Relaxed crystal structures

Ba4InO (Cmcm), relaxed in r2SCAN+rVV10:
{"group": "Cmcm", "cell": {"a": 5.581, "b": 20.223, "c": 7.759}, "sites": [["Ba", "4a", 0, 0, 0], ["Ba", "4c", 0, 0.4165, 0.25], ["Ba", "8f", 0, 0.1831, 0.0014], ["In", "4c", 0, 0.605, 0.25], ["O", "4c", 0, 0.9062, 0.25]]}

LiInSi (F-43m), relaxed in r2SCAN+rVV10:
{"group": "F-43m", "cell": {"a": 6.212}, "sites": [["In", "4a", 0, 0, 0], ["Li", "4b", 0.5, 0.5, 0.5], ["Si", "4c", 0.25, 0.25, 0.25]]}

LiIn2GeSb (R3m), relaxed in r2SCAN+rVV10:
{"group": "R3m", "cell": {"a": 4.511, "c": 22.382}, "sites": [["In", "3a", 0, 0, 0], ["In", "3a", 0, 0, 0.5094], ["Sb", "3a", 0, 0, 0.1271], ["Ge", "3a", 0, 0, 0.6307], ["Li", "3a", 0, 0, 0.2583]]}

LiIn2GeAs (R3m), relaxed in r2SCAN+rVV10:
{"group": "R3m", "cell": {"a": 4.392, "c": 21.383}, "sites": [["In", "3a", 0, 0, 0], ["In", "3a", 0, 0, 0.4998], ["As", "3a", 0, 0, 0.1244], ["Ge", "3a", 0, 0, 0.6267], ["Li", "3a", 0, 0, 0.2521]]}

Hf2Pt2InSb (I-42d), relaxed in r2SCAN+rVV10:
{"group": "I-42d", "cell": {"a": 6.32, "c": 12.682}, "sites": [["In", "4a", 0, 0, 0], ["Sb", "4b", 0, 0, 0.5], ["Hf", "8c", 0, 0, 0.2452], ["Pt", "8d", 0.2555, 0.25, 0.125]]}

LiInGaGeAs (R3m), relaxed in r2SCAN+rVV10:
{"group": "R3m", "cell": {"a": 4.252, "c": 20.616}, "sites": [["Ga", "3a", 0, 0, 0], ["In", "3a", 0, 0, 0.5004], ["As", "3a", 0, 0, 0.12], ["Ge", "3a", 0, 0, 0.6335], ["Li", "3a", 0, 0, 0.254]]}

LiInGaGeSb (R3m), relaxed in r2SCAN+rVV10:
{"group": "R3m", "cell": {"a": 4.376, "c": 21.782}, "sites": [["In", "3a", 0, 0, 0], ["Ga", "3a", 0, 0, 0.5096], ["Sb", "3a", 0, 0, 0.1301], ["Ge", "3a", 0, 0, 0.6259], ["Li", "3a", 0, 0, 0.2577]]}

LiInAlGeSb (R3m), relaxed in r2SCAN+rVV10:
{"group": "R3m", "cell": {"a": 4.394, "c": 21.769}, "sites": [["In", "3a", 0, 0, 0], ["Al", "3a", 0, 0, 0.5087], ["Sb", "3a", 0, 0, 0.1305], ["Ge", "3a", 0, 0, 0.6256], ["Li", "3a", 0, 0, 0.2593]]}

LiIn2GeSb (I212121), relaxed in r2SCAN+rVV10:
{"group": "I2_12_12_1", "cell": {"a": 6.416, "b": 6.407, "c": 12.828}, "sites": [["In", "4a", 0.2306, 0, 0.25], ["In", "4b", 0.25, 0.5406, 0], ["Ge", "4c", 0, 0.25, 0.373], ["Sb", "4c", 0, 0.25, 0.8806], ["Li", "4a", 0.7632, 0, 0.25]]}

Li2InGa2Ge2As (P3m1), relaxed in r2SCAN+rVV10:
{"group": "P3m1", "cell": {"a": 4.237, "c": 10.298}, "sites": [["Ga", "1a", 0, 0, 0], ["As", "1a", 0, 0, 0.2414], ["Li", "1a", 0, 0, 0.5105], ["In", "1b", "1/3", "2/3", 0.3346], ["Ge", "1b", "1/3", "2/3", 0.5987], ["Li", "1b", "1/3", "2/3", 0.8488], ["Ga", "1c", "2/3", "1/3", 0.682], ["Ge", "1c", "2/3", "1/3", 0.932]]}

Li2InGa2Si2As (P3m1), relaxed in r2SCAN+rVV10:
{"group": "P3m1", "cell": {"a": 4.194, "c": 10.209}, "sites": [["Ga", "1a", 0, 0, 0], ["As", "1a", 0, 0, 0.2438], ["Li", "1a", 0, 0, 0.5139], ["In", "1b", "1/3", "2/3", 0.3405], ["Si", "1b", "1/3", "2/3", 0.6033], ["Li", "1b", "1/3", "2/3", 0.8524], ["Ga", "1c", "2/3", "1/3", 0.6856], ["Si", "1c", "2/3", "1/3", 0.934]]}

Li2InGa2Ge2P (P3m1), relaxed in vdW-DF3-opt2:
{"group": "P3m1", "cell": {"a": 4.232, "c": 10.23}, "sites": [["Ga", "1a", 0, 0, 0], ["P", "1a", 0, 0, 0.2362], ["Li", "1a", 0, 0, 0.4987], ["In", "1b", "1/3", "2/3", 0.3215], ["Ge", "1b", "1/3", "2/3", 0.5895], ["Li", "1b", "1/3", "2/3", 0.8429], ["Ga", "1c", "2/3", "1/3", 0.6752], ["Ge", "1c", "2/3", "1/3", 0.9291]]}

Li4In7AlGe4Sb4 (R3m), relaxed in r2SCAN+rVV10:
{"group": "R3m", "cell": {"a": 8.96, "c": 22.228}, "sites": [["In", "3a", 0, 0, 0], ["In", "9b", 0.501, 0.499, -0.0004], ["Al", "3a", 0, 0, 0.5084], ["In", "9b", 0.4994, 0.5006, 0.5091], ["Sb", "3a", 0, 0, 0.127], ["Sb", "9b", 0.494, 0.506, 0.1279], ["Ge", "3a", 0, 0, 0.6241], ["Ge", "9b", 0.5001, 0.4999, 0.6308], ["Li", "3a", 0, 0, 0.2582], ["Li", "9b", 0.5014, 0.4986, 0.2582]]}

Li4In7AlGe4Sb4 (P2), relaxed in r2SCAN+rVV10:
{"group": "P2", "cell": {"a": 6.369, "b": 6.361, "c": 12.712, "beta": 89.85}, "sites": [["Al", "1a", 0, 0.5324, 0], ["In", "1b", 0, 0.4594, 0.5], ["In", "1c", 0.5, 0.9572, 0], ["In", "1d", 0.5, 0.0427, 0.5], ["In", "2e", 0.9833, -0.0004, 0.246], ["In", "2e", 0.4771, 0.5021, 0.7541], ["Li", "2e", 0.5162, -0.0013, 0.2445], ["Li", "2e", 0.0103, 0.5008, 0.7494], ["Ge", "2e", 0.7502, 0.249, 0.3707], ["Ge", "2e", 0.7637, 0.7423, 0.1196], ["Sb", "2e", 0.7543, 0.26, 0.8866], ["Sb", "2e", 0.7469, 0.7519, 0.6207]]}

Li4In7AlGe4Sb4 (P3m1), relaxed in r2SCAN+rVV10:
{"group": "P3m1", "cell": {"a": 8.926, "c": 7.429}, "sites": [["In", "1c", "2/3", "1/3", 0], ["In", "3d", 0.1695, 0.8305, -0.0015], ["Sb", "1c", "2/3", "1/3", 0.3801], ["Sb", "3d", 0.1735, 0.8265, 0.3809], ["Al", "1b", "1/3", "2/3", 0.5207], ["In", "3d", 0.8349, 0.1651, 0.5227], ["Ge", "1b", "1/3", "2/3", 0.8634], ["Ge", "3d", 0.8338, 0.1662, 0.889], ["Li", "1a", 0, 0, 0.79], ["Li", "3d", 0.502, 0.498, 0.7677]]}
